Relaxed crystal structures

Li2NiGeO4 (Imma), relaxed in r2SCAN+U:
{"group": "Imma", "cell": {"a": 8.309, "b": 5.737, "c": 5.801}, "sites": [["Ge", "4a", 0, 0, 0], ["Li", "4b", 0, 0, 0.5], ["Ni", "4c", 0.25, 0.25, 0.25], ["Li", "4d", 0.25, 0.25, 0.75], ["O", "8f", 0.2235, 0, 0], ["O", "4e", 0, 0.25, 0.2336], ["O", "4e", 0, 0.25, 0.7763]]}

Ni5PtO8 (Immm), relaxed in r2SCAN+U:
{"group": "Immm", "cell": {"a": 8.381, "b": 5.907, "c": 5.886}, "sites": [["Pt", "2a", 0, 0, 0], ["Ni", "2c", 0.5, 0.5, 0], ["Ni", "8k", 0.25, 0.25, 0.25], ["O", "4e", 0.2391, 0, 0], ["O", "4f", 0.2752, 0.5, 0], ["O", "8l", 0, 0.2147, 0.2649]]}
